Relaxed point defects in Ho2Ir (Pnma)

Each is one defect in a periodic cell, named by the atoms that it adds and removes. Nearby atoms may have rearranged, and its site needn't be the most stable one. Unless it was free, the lattice is the bulk crystal's, which may come from another functional.

One interstitial H atom (HHo16Ir8), relaxed in r2SCAN with the lattice free:
25
Lattice="7.1277 4.5927 -0.0305 -14.2553 0.0001 0.0609 -7.1645 -9.1853 8.7152" pbc="T T T"
Ho -4.605 3.439 0.721
Ho 2.537 3.439 0.705
Ir -1.776 3.439 0.808
Ir 5.364 3.439 0.757
Ho 0.015 1.136 1.422
Ho -7.112 1.149 1.452
Ho 3.54 1.146 2.926
Ho -3.588 1.14 2.956
Ir -12.511 -1.154 3.601
Ir -5.331 -1.154 3.582
Ho -1.103 -1.154 3.626
Ho -8.192 -1.154 3.677
Ho -6.187 -3.492 5.105
Ho -13.315 -3.408 5.135
Ir -1.895 -3.433 5.143
H -6.256 -1.154 5.129
Ir -9.023 -3.467 5.174
Ho -17.906 -5.746 5.82
Ho -10.802 -5.746 5.817
Ho -14.374 -5.746 7.347
Ho -7.259 -5.746 7.332
Ir -19.724 -8.046 7.999
Ho -16.885 -8.044 8.049
Ir -12.596 -8.039 7.969
Ho -9.757 -8.041 8.018
